Relaxed structures from a DFT study of Y on Hf's site near the interface of monoclinic HfO2(001) on amorphous SiO2

They can include metastable forms and reference structures, such as a clean host or a free molecule. Learned potentials proposed many of the starting structures, and made any amorphous part.

A periodic cell (Hf49O178Si39Y, charge -1), relaxed in HSE06:
267
Lattice="11.4649 0 0 0.1224 11.5557 0 0 0 26.6217" pbc="T T T"
O 10.443 1.839 0.087
O 0.488 4.07 0.051
O 2.909 8.657 0.103
O 7.937 8.908 0.137
O 3.391 11.293 0.062
O 6.007 3.955 0.232
O 1.115 6.707 0.153
O 2.728 2.273 0.484
O 0.604 9.276 0.481
O 9.564 5.323 0.584
Hf 5.623 11.352 0.648
O 7.396 0.226 0.662
O 6.094 6.559 0.753
Y 3.878 6.771 0.909
Hf 10.031 9.042 0.949
Hf 0.733 2.24 1.209
Hf 7.503 4.671 1.161
Hf 9.037 0.89 1.412
Hf 4.608 3.112 1.372
Hf 2.374 10.079 1.547
Hf 0.141 5.618 1.579
Hf 6.939 7.978 1.737
O 1.169 0.327 1.779
O 8.201 2.798 1.77
O 3.563 4.811 1.781
O 5.711 9.573 1.764
O 10.632 7.379 2.017
O 5.447 1.45 2.365
O 10.075 10.753 2.379
O 0.892 3.765 2.535
O 7.822 6.169 2.648
O 3.226 8.419 2.625
O 10.777 1.775 2.728
O 8.647 8.689 2.734
O 3.872 10.98 2.742
O 6.216 4.106 2.789
O 1.625 6.265 2.874
O 8.124 0.633 3.298
O 3.484 2.804 3.25
O 10.39 5.159 3.292
O 1.179 9.744 3.255
O 5.789 7.54 3.417
Hf 0.194 0.016 3.629
Hf 7.12 2.378 3.629
Hf 2.623 4.619 3.663
Hf 9.515 6.964 3.733
Hf 4.796 9.333 3.708
Hf 3.971 1.037 4.029
Hf 10.854 3.376 4.146
Hf 1.761 7.938 4.126
Hf 8.664 10.348 4.072
Hf 6.322 5.702 4.201
O 1.924 0.764 4.423
O 6.645 10.042 4.39
O 8.839 3.09 4.494
O 4.309 5.392 4.496
O 11.234 7.582 4.598
O 5.859 1.343 5.024
O 10.529 10.572 5.039
O 1.297 3.644 5.108
O 8.226 5.947 5.199
O 3.642 8.254 5.174
O 11.14 1.477 5.329
O 4.372 10.719 5.331
O 6.591 3.804 5.366
O 2.058 6.096 5.442
O 8.948 8.405 5.383
O 3.59 2.039 5.913
O 1.361 9.004 5.921
O 8.269 11.306 5.912
O 10.497 4.375 5.986
O 5.95 6.639 6.048
Hf 1.586 1.745 6.264
Hf 8.483 4.072 6.338
Hf 10.854 8.633 6.337
Hf 6.277 10.972 6.255
Hf 3.921 6.365 6.367
Hf 9.898 0.429 6.694
Hf 5.313 2.754 6.697
Hf 3.103 9.663 6.737
Hf 0.775 5.072 6.78
Hf 7.71 7.36 6.798
O 8.958 2.235 7.121
O 4.369 4.54 7.144
O 6.712 9.142 7.091
O 2.138 11.457 7.051
O 11.31 6.865 7.246
O 6.205 1.051 7.643
O 10.873 10.295 7.644
O 1.651 3.362 7.716
O 8.573 5.659 7.806
O 3.994 7.97 7.776
O 0.097 1.3 7.942
O 4.783 10.53 7.92
O 7.018 3.634 7.982
O 9.354 8.201 8.043
O 2.452 5.921 8.05
O 8.82 0.087 8.511
O 4.287 2.437 8.535
O 2.002 9.307 8.509
O 11.162 4.717 8.633
O 6.659 7.043 8.684
Hf 7.907 1.878 8.882
Hf 5.665 8.816 8.921
Hf 1.087 11.121 8.861
Hf 3.325 4.21 8.963
Hf 10.236 6.516 9.066
Hf 4.705 0.601 9.267
Hf 9.379 9.845 9.346
Hf 0.163 2.899 9.362
Hf 7.103 5.211 9.43
Hf 2.492 7.559 9.444
O 2.709 0.258 9.664
O 7.394 9.537 9.725
O 9.635 2.448 9.859
O 5.097 4.898 9.861
O 0.532 7.108 9.929
O 6.587 0.844 10.242
O 11.254 10.136 10.199
O 2.022 3.18 10.305
O 8.959 5.389 10.421
O 4.424 7.742 10.392
O 0.466 0.994 10.543
O 7.336 3.295 10.522
O 5.14 10.23 10.504
O 2.834 5.599 10.638
O 9.698 7.911 10.74
O 4.32 1.623 11.06
O 2.11 8.837 11.11
O 8.97 10.953 11.134
O 11.255 3.867 11.256
Hf 2.325 1.207 11.512
O 6.713 6.123 11.521
Hf 9.22 3.627 11.576
Hf 4.71 5.927 11.617
Hf 7.065 10.449 11.592
Hf 0.12 8.247 11.709
Hf 6.131 2.198 11.777
Hf 10.758 11.528 11.822
Hf 3.853 9.464 11.888
Hf 1.558 4.588 12.022
O 3.028 11.142 12.344
Hf 8.422 7.023 12.369
O 7.534 8.753 12.372
O 5.012 3.852 12.487
O 1.466 6.871 12.574
O 11.019 9.836 12.711
O 9.636 1.64 12.793
O 2.542 2.885 12.839
O 7.2 0.667 12.869
O 7.614 3.065 13.03
O 4.005 7.713 13
O 9.356 4.926 13.094
O 5.46 10.497 13.08
O 0.689 0.646 13.151
O 10.492 7.057 13.177
O 3.293 5.388 13.27
Si 3.998 3.098 13.53
O 4.782 1.592 13.59
Si 8.246 1.698 13.631
Si 2.721 6.878 13.586
O 0.483 4.773 13.654
Si 10.593 5.567 13.935
Si 5.033 0.046 14.22
O 1.602 9.812 14.268
O 8.093 6.919 14.361
Si 0.822 11.27 14.458
O 3.886 3.492 15.048
O 2.308 7.398 15.066
O 10.787 11.007 15.065
O 3.923 11.051 15.066
O 8.194 1.674 15.256
O 6.132 0.243 15.376
O 10.416 5.355 15.539
Si 1.619 8.79 15.535
O 8.971 9.096 15.573
O 1.509 0.395 15.711
Si 8.245 7.641 15.77
O 11.542 8.637 15.967
Si 10.36 9.761 16.018
Si 6.888 1.379 16.22
Si 2.9 11.12 16.293
O 5.999 2.733 16.429
O 6.785 7.821 16.418
Si 4.604 3.574 16.475
O 4.761 5.154 16.748
O 2.464 9.591 16.675
O 9.054 6.875 16.98
Si 10.274 5.825 17.074
O 3.539 2.964 17.512
O 10.248 10.313 17.515
O 3.412 0.319 17.558
O 0.181 6.53 17.559
O 7.209 0.765 17.68
O 4.594 7.694 17.664
Si 6.109 8.29 17.788
Si 4.218 6.133 17.922
O 6.356 9.874 17.868
O 2.643 5.984 18.15
O 10.03 4.673 18.232
Si 3.089 1.686 18.37
O 1.517 1.71 18.701
Si 7.048 11.072 18.703
Si 1.215 6.361 18.779
Si 10.08 10.588 19.08
O 5.022 5.619 19.221
O 6.682 7.663 19.181
O 10.757 0.38 19.444
O 8.483 10.702 19.373
O 1.332 7.724 19.613
O 3.997 1.72 19.686
Si 10.719 4.378 19.704
O 0.657 5.188 19.739
O 5.953 11.369 19.847
Si 0.404 1.467 19.856
O 10.761 9.392 19.936
O 11.041 2.833 19.999
Si 6.164 6.398 20.045
O 7.4 5.421 20.329
O 1.834 10.125 20.448
Si 0.744 8.918 20.501
Si 4.84 0.773 20.677
O 9.799 4.843 20.95
O 1.206 0.995 21.202
O 5.454 6.796 21.45
O 5.872 1.689 21.496
O 3.822 11.536 21.542
Si 8.329 4.987 21.579
Si 2.217 11.229 21.587
O 5.253 4.17 21.942
O 0.583 8.469 22.048
O 7.758 3.565 22.172
Si 6.251 2.974 22.377
Si 5.013 5.666 22.527
O 8.274 6.168 22.704
O 3.502 5.745 23.004
O 1.744 10.594 23.015
Si 0.774 9.319 23.415
O 5.961 5.824 23.825
O 6.005 2.443 23.891
O 10.798 9.815 23.919
Si 7.366 6.563 24.011
O 10.102 0.697 24.3
O 1.654 4.713 24.349
O 7.125 8.124 24.301
O 11.219 2.98 24.41
O 3.443 1.41 24.538
Si 3.182 5.178 24.508
O 8.29 10.374 24.464
O 1.364 8.401 24.594
O 10.65 5.479 24.785
Si 9.813 10.751 24.774
Si 4.733 2.395 24.874
O 4.063 3.851 24.868
Si 0.297 4.36 25.07
Si 11.051 1.607 25.196
O 8.103 5.923 25.305
Si 7.288 9.404 25.303
O 3.486 6.277 25.573
O 1.075 1.051 25.665
O 5.94 10.19 25.667
Si 9.631 6.185 25.815
Si 2.715 1.065 25.951
O 10.037 7.71 26.01
Si 1.451 8.171 26.193
O 5.099 1.707 26.318
O 9.986 10.758 26.381

A periodic cell (Hf99O356Si78Y, charge +1), relaxed in HSE06:
534
Lattice="11.5873 11.5557 0 -11.3424 11.5557 0 0 0 26.6217" pbc="T T T"
O -0.91 1.823 0.09
O 0.578 4.104 0.051
O -3.523 8.842 0.128
O 2.866 8.77 0.08
O 7.936 8.83 0.075
O 3.44 11.365 0.091
O -0.86 13.403 0.1
O 0.619 15.664 0.061
O 3.017 20.23 0.099
O 1.204 6.771 0.225
O -7.91 11.381 0.161
O 1.318 18.321 0.224
O 6.281 15.696 0.311
O -5.273 16.599 0.299
O 0.563 9.32 0.504
O 2.894 13.886 0.502
O -1.743 16.902 0.491
O 0.721 20.882 0.502
O -1.827 5.278 0.551
O 5.928 6.438 0.628
O -3.934 11.876 0.621
O -8.532 13.86 0.58
O -6.004 7.028 0.749
Hf 5.632 11.366 0.696
O 7.547 11.723 0.723
Hf -5.776 11.326 0.788
Hf 3.678 18.341 0.946
Y 3.534 6.806 0.978
Hf -1.463 9.012 0.972
Hf -1.317 20.583 0.951
Hf 0.785 2.24 1.246
Hf 0.894 13.807 1.213
Hf -3.705 4.47 1.25
Hf -3.523 16.131 1.254
Hf 9.241 12.327 1.402
Hf -2.231 12.351 1.381
Hf 4.847 14.744 1.383
Hf 0.137 5.606 1.587
Hf -9.053 10.096 1.583
Hf 2.377 10.133 1.551
Hf -6.759 14.733 1.583
Hf 0.275 17.166 1.591
Hf -4.614 7.947 1.685
Hf 6.924 7.922 1.664
O 5.747 9.512 1.74
O -3.078 14.295 1.734
O -10.125 11.873 1.795
O 1.304 11.905 1.782
O 8.434 14.214 1.791
O 3.749 16.468 1.763
O 3.558 4.835 1.865
O -5.561 9.711 1.929
O -0.836 7.358 2.017
O -0.728 18.919 2.01
O -1.363 10.71 2.395
O 10.113 10.652 2.401
O -5.927 12.959 2.416
O 5.604 13.014 2.365
O -3.714 6.154 2.465
O 1.036 15.336 2.542
O 0.887 3.777 2.561
O -8.172 8.341 2.578
O 3.207 8.444 2.613
O -3.515 17.652 2.558
O -0.644 1.728 2.737
O 8.554 8.621 2.694
O -2.844 8.665 2.735
O 3.948 10.973 2.711
O -0.555 13.323 2.721
O -5.083 15.554 2.738
O -7.587 10.917 2.806
O 6.438 15.568 2.827
O 1.797 17.822 2.829
O 1.645 6.275 2.867
O -1.135 5.122 3.241
O 3.671 14.405 3.222
O -1.003 16.67 3.216
O 5.784 7.464 3.328
O 1.201 9.769 3.273
O -3.217 12.133 3.266
O 8.299 12.114 3.303
O -7.881 14.345 3.298
O 1.368 21.278 3.266
O -5.569 7.559 3.494
Hf -1.97 6.966 3.724
Hf 4.813 9.302 3.702
Hf -11.131 11.548 3.669
Hf 0.315 11.577 3.653
Hf -4.213 13.84 3.68
Hf 7.263 13.832 3.684
Hf 2.752 16.166 3.699
Hf -1.82 18.504 3.745
Hf 2.569 4.628 3.752
Hf -6.615 9.312 3.78
Hf 4.1 12.601 4.019
Hf 1.743 7.96 4.136
Hf -2.802 10.305 4.101
Hf 8.661 10.29 4.1
Hf -7.379 12.548 4.095
Hf 1.907 19.478 4.147
Hf -0.626 3.351 4.165
Hf -5.145 5.667 4.19
Hf -0.479 14.905 4.156
Hf -5.047 17.204 4.207
O 6.645 9.982 4.395
O 2.063 12.336 4.396
O -2.62 3.045 4.5
O 4.313 5.33 4.514
O -4.81 10.027 4.474
O -9.413 12.286 4.451
O -2.502 14.612 4.475
O 4.447 16.934 4.489
O -0.251 7.565 4.581
O -0.095 19.097 4.577
O 10.543 10.54 5.046
O -0.931 10.566 5.046
O 5.987 12.848 5.024
O 1.283 3.617 5.128
O -3.25 5.925 5.125
O -5.475 12.879 5.051
O 1.431 15.192 5.099
O -3.131 17.485 5.142
O -7.813 8.242 5.176
O 3.643 8.229 5.151
O -0.321 1.453 5.336
O 4.371 10.697 5.309
O -0.188 13.029 5.326
O 2.059 6.063 5.431
O -2.518 8.388 5.384
O -7.077 10.709 5.371
O -4.747 15.335 5.357
O 6.722 15.319 5.386
O 2.197 17.628 5.418
O -2.377 19.931 5.356
O 1.357 8.971 5.925
O -3.187 11.307 5.92
O 8.267 11.265 5.909
O -7.754 13.574 5.936
O 3.724 13.589 5.892
O -0.848 15.939 5.948
O 1.492 20.527 5.92
O -0.978 4.372 5.968
O 5.945 6.625 6.004
O -5.507 6.584 6.058
Hf 1.577 1.724 6.308
Hf 6.264 10.944 6.271
Hf -5.171 10.951 6.32
Hf 1.724 13.285 6.279
Hf -2.858 15.607 6.345
Hf -2.991 4.048 6.355
Hf 3.915 6.349 6.387
Hf -0.622 8.614 6.358
Hf 4.056 17.899 6.392
Hf -0.48 20.172 6.351
Hf 3.107 9.647 6.741
Hf -1.436 11.971 6.716
Hf 10.015 11.961 6.715
Hf -6.031 14.302 6.735
Hf 5.44 14.293 6.722
Hf 0.759 5.054 6.812
Hf -3.765 7.34 6.803
Hf -8.358 9.646 6.773
Hf 0.901 16.612 6.794
Hf -3.64 18.897 6.797
O 2.141 11.439 7.033
O -4.748 9.117 7.114
O 6.712 9.116 7.083
O -9.325 11.435 7.063
O -2.375 13.787 7.121
O 9.079 13.772 7.12
O 4.493 16.076 7.146
O 4.379 4.535 7.157
O -0.154 6.85 7.245
O -0.021 18.406 7.238
O -0.59 10.274 7.645
O 6.324 12.58 7.643
O -0.465 21.823 7.646
O 1.646 3.342 7.727
O -5.138 12.598 7.667
O 1.775 14.898 7.706
O -2.898 5.644 7.774
O -7.465 7.946 7.78
O 3.996 7.95 7.762
O -2.773 17.198 7.771
O 0.095 1.277 7.949
O -6.678 10.507 7.948
O 4.782 10.507 7.911
O 0.227 12.836 7.939
O 2.447 5.904 8.048
O -2.112 8.185 8.042
O -4.325 15.172 7.98
O 7.142 15.165 7.994
O 2.574 17.457 8.043
O -1.99 19.737 8.022
O 2.011 9.295 8.505
O -2.52 11.631 8.514
O 8.945 11.624 8.512
O -7.06 13.984 8.547
O 4.405 13.975 8.534
O 2.125 20.843 8.516
O -0.313 4.7 8.629
O -0.186 16.254 8.611
O -4.796 7.028 8.687
O 6.654 7.021 8.657
Hf 5.664 8.799 8.933
Hf -10.377 11.105 8.888
Hf 1.089 11.106 8.874
Hf -3.433 13.421 8.903
Hf 8.032 13.415 8.905
Hf 3.322 4.202 8.989
Hf -5.795 8.797 8.959
Hf 3.451 15.752 8.981
Hf -1.238 6.507 9.084
Hf -1.107 18.058 9.07
Hf -6.643 12.146 9.3
Hf 4.824 12.14 9.282
Hf 0.157 2.885 9.388
Hf -4.365 5.196 9.445
Hf -2.088 9.827 9.369
Hf 9.378 9.818 9.364
Hf 0.284 14.44 9.373
Hf -4.247 16.754 9.442
Hf 2.487 7.549 9.463
Hf 2.618 19.097 9.469
O -4.073 9.534 9.737
O 7.388 9.526 9.718
O -8.638 11.806 9.675
O 2.828 11.808 9.658
O -1.832 2.432 9.865
O 0.527 7.092 9.932
O -1.705 13.99 9.859
O -6.249 16.439 9.869
O 5.218 16.44 9.866
O 0.654 18.641 9.929
O -0.207 10.132 10.201
O 6.708 12.392 10.248
O -0.086 21.681 10.205
O 2.019 3.176 10.315
O -4.755 12.398 10.258
O 2.145 14.73 10.301
O -2.502 5.366 10.397
O -7.034 7.731 10.398
O 4.427 7.734 10.384
O -2.379 16.931 10.395
O -6.324 10.225 10.526
O 5.136 10.224 10.502
O 0.589 12.543 10.542
O -4.004 14.843 10.525
O 7.459 14.838 10.531
O 0.462 0.985 10.55
O 2.835 5.597 10.646
O 2.961 17.152 10.64
O -1.771 7.908 10.736
O -1.647 19.469 10.715
O 2.111 8.821 11.11
O -2.493 10.949 11.139
O 8.97 10.941 11.133
O -7.026 13.175 11.073
O 4.44 13.171 11.058
O 2.239 20.38 11.112
O -0.087 15.417 11.247
O -0.215 3.857 11.26
O -4.747 6.109 11.521
Hf -9.026 12.761 11.538
Hf 2.444 12.761 11.524
O -4.628 17.667 11.502
Hf -2.25 3.618 11.592
Hf 4.707 5.916 11.637
Hf -4.401 10.457 11.615
Hf 7.061 10.451 11.599
Hf -2.122 15.171 11.585
Hf 4.835 17.47 11.639
Hf 0.113 8.238 11.722
Hf 0.242 19.797 11.713
Hf -0.705 11.527 11.835
Hf 10.755 11.522 11.84
Hf 6.248 13.748 11.794
Hf -5.214 13.753 11.8
Hf -7.607 9.461 11.913
Hf 3.857 9.458 11.897
Hf 1.551 4.587 12.047
Hf 1.677 16.143 12.035
O -8.439 11.135 12.347
O 3.022 11.131 12.331
Hf -3.061 7.026 12.407
O 7.517 8.747 12.358
O -3.945 8.755 12.38
Hf -2.93 18.577 12.373
O -6.334 15.413 12.497
O 5.132 15.408 12.491
O 1.459 6.863 12.586
O 1.59 18.423 12.582
O -0.449 9.829 12.709
O -0.326 21.38 12.711
O -1.706 13.204 12.793
O 9.756 13.197 12.793
O 2.666 14.442 12.842
O 2.542 2.886 12.851
O -4.135 12.226 12.882
O 7.327 12.22 12.873
O -7.452 7.693 13
O 4.007 7.694 12.991
O -3.726 14.624 13.035
O 7.735 14.618 13.037
O -2.125 4.94 13.09
O -6.006 10.508 13.099
O 5.457 10.507 13.079
O -10.645 12.207 13.149
O 0.821 12.206 13.145
O -1.994 16.491 13.078
O -0.988 7.062 13.186
O -0.857 18.614 13.156
O 3.282 5.382 13.283
O 3.408 16.936 13.278
Si -7.346 14.659 13.55
Si 4.118 14.66 13.546
Si 2.717 6.877 13.598
O -6.555 13.157 13.598
O 4.901 13.153 13.59
Si -3.092 13.261 13.648
Si 8.37 13.252 13.644
O 0.589 16.323 13.646
Si 2.844 18.431 13.598
O 0.46 4.768 13.659
Si -0.889 5.572 13.947
Si -0.76 17.131 13.929
Si -6.302 11.613 14.246
Si 5.161 11.608 14.232
O 1.608 9.827 14.269
O -3.259 18.476 14.346
O 1.738 21.389 14.271
O -3.408 6.929 14.379
Si -10.626 11.291 14.473
Si 0.836 11.288 14.467
O 2.312 7.416 15.069
O -0.67 11.027 15.057
O 10.796 11.027 15.056
O -7.536 11.071 15.09
O 3.929 11.052 15.07
O -7.464 15.052 15.065
O 4.011 15.062 15.06
O 2.439 18.972 15.069
O -3.142 13.248 15.269
O 8.325 13.236 15.264
O -5.197 11.818 15.391
O 6.261 11.82 15.38
O -1.07 5.372 15.544
Si 1.624 8.809 15.543
O -2.481 9.105 15.535
O 8.987 9.102 15.525
O -0.932 16.941 15.527
Si 1.751 20.367 15.541
O -9.823 11.976 15.721
O 1.646 11.974 15.71
Si -3.106 19.221 15.748
Si -3.234 7.674 15.781
O 0.081 8.658 15.97
Si -1.105 9.778 16.007
O 0.206 20.211 15.957
Si -0.98 21.329 16.001
Si -4.45 12.96 16.238
Si 7.014 12.956 16.23
Si -8.56 11.143 16.318
Si 2.909 11.138 16.302
O -4.677 7.914 16.44
O 6.772 7.895 16.363
O -5.34 14.315 16.429
O 6.131 14.315 16.422
Si -6.737 15.152 16.49
Si 4.736 15.154 16.487
O 4.758 5.179 16.746
O -9.001 9.613 16.686
O 2.463 9.613 16.682
O 4.899 16.733 16.76
O -2.433 6.895 16.985
O -2.318 18.446 16.963
Si -1.214 5.845 17.081
Si -1.087 17.407 17.063
O -1.252 10.33 17.5
O 10.223 10.316 17.497
O -7.795 14.545 17.535
O 3.675 14.546 17.529
O 0.155 6.554 17.566
O 4.581 7.733 17.616
O -7.933 11.901 17.584
O 3.545 11.901 17.559
O 0.275 18.125 17.56
O -6.876 7.727 17.66
Si 6.088 8.348 17.734
O -4.14 12.358 17.703
O 7.324 12.357 17.696
Si -5.375 8.348 17.811
O 6.316 9.933 17.841
Si 4.202 6.177 17.901
O -5.168 9.935 17.93
Si 4.335 17.723 17.919
O 2.627 6.024 18.124
O 2.755 17.579 18.108
O -1.457 4.687 18.231
O -1.315 16.235 18.2
Si -8.259 13.272 18.393
Si 3.212 13.264 18.375
O 1.508 1.739 18.709
Si -4.431 11.124 18.742
Si 7.03 11.099 18.705
O 1.637 13.283 18.693
Si 1.202 6.372 18.775
Si 1.331 17.932 18.758
O 6.69 7.721 19.112
Si -1.401 10.604 19.068
Si 10.062 10.598 19.063
O 4.998 5.694 19.217
O -4.806 7.709 19.203
O 5.113 17.225 19.243
O -2.992 10.725 19.383
O 8.466 10.707 19.363
O -0.585 11.942 19.427
O 10.868 11.943 19.422
O 1.312 7.719 19.638
O 1.443 19.277 19.627
Si -0.755 4.388 19.695
O 0.658 5.178 19.719
O -7.366 13.314 19.72
O 4.104 13.29 19.702
Si -0.612 15.94 19.663
O 0.801 16.729 19.694
Si 0.381 1.481 19.846
Si 0.518 13.034 19.84
O -0.721 9.401 19.916
O 5.949 11.39 19.866
O -5.482 11.466 19.916
O -0.593 20.96 19.923
O -0.457 2.841 20.001
Si 6.178 6.468 19.987
O -0.318 14.396 19.985
Si -5.324 6.442 20.059
O -3.93 17.035 20.24
O -4.084 5.47 20.347
Si 0.716 8.926 20.498
O -9.64 10.126 20.456
O 1.816 10.125 20.46
Si 0.848 20.481 20.492
Si 4.944 12.34 20.69
Si -6.524 12.387 20.728
O -1.668 4.877 20.942
O -1.523 16.448 20.901
O -10.169 12.557 21.199
O 1.312 12.563 21.194
O 5.521 6.897 21.411
O -6.021 6.824 21.483
O 5.961 13.263 21.526
Si -3.002 16.61 21.487
Si -3.134 5.019 21.571
Si -9.27 11.245 21.579
Si 2.194 11.241 21.584
O 3.8 11.545 21.556
O -7.669 11.563 21.566
O -5.559 13.317 21.615
O -6.105 15.835 21.933
O 5.355 15.747 21.993
O 0.673 20.043 22.049
O 0.522 8.498 22.053
O -3.588 15.202 22.093
O 7.878 15.147 22.151
Si -5.095 14.649 22.374
Si 6.379 14.552 22.375
Si 5.038 5.791 22.488
Si 5.149 17.252 22.562
O -3.044 17.813 22.599
O -3.173 6.179 22.727
O 3.532 5.955 22.974
O -9.751 10.62 23.021
O 1.697 10.623 23.021
O 3.657 17.356 23.11
Si 0.73 9.347 23.409
Si 0.877 20.895 23.403
O -5.341 17.486 23.786
O -5.483 5.844 23.859
O 6.196 14.03 23.909
O -5.225 14.249 23.946
Si -3.932 18.232 23.898
Si -4.086 6.599 24.015
O -0.703 9.823 23.971
O -0.56 21.361 23.963
O 7.154 8.237 24.2
O 1.665 4.912 24.335
O -4.357 8.163 24.283
O -1.232 12.264 24.337
O 10.345 12.265 24.328
O -0.07 2.979 24.411
O -0.136 14.556 24.421
O 1.857 16.179 24.39
Si 3.195 5.385 24.464
O -3.209 10.414 24.512
O 8.3 10.481 24.502
O 1.318 8.42 24.592
O 3.653 13.011 24.583
Si 3.357 16.713 24.572
O 1.479 19.978 24.593
O -0.589 17.084 24.747
O 4.054 4.044 24.79
O -0.827 5.434 24.772
Si -1.681 10.775 24.807
Si 9.838 10.794 24.795
O -7.584 13.057 24.765
Si 4.948 13.982 24.909
Si -6.463 14.253 24.967
O 4.295 15.449 24.971
Si 0.366 4.398 25.063
Si 0.46 15.914 25.065
Si -0.274 1.617 25.201
Si -0.265 13.178 25.201
O -3.156 17.628 25.192
O -3.358 6.016 25.349
Si -4.201 9.41 25.317
Si 7.29 9.46 25.266
O 3.518 6.433 25.575
O 5.953 10.228 25.692
O -10.114 12.621 25.671
O 1.242 12.662 25.671
Si -1.645 17.804 25.719
O 3.559 17.781 25.709
Si -1.809 6.184 25.796
O -5.527 10.183 25.775
O -1.344 7.686 26.03
Si -8.502 12.684 26.031
Si 2.88 12.682 25.969
O -1.175 19.296 25.993
Si 1.406 8.25 26.188
Si 1.527 19.793 26.187
O -1.529 10.783 26.43
O 9.976 10.783 26.419
O 5.341 13.357 26.376
O -5.93 13.978 26.484
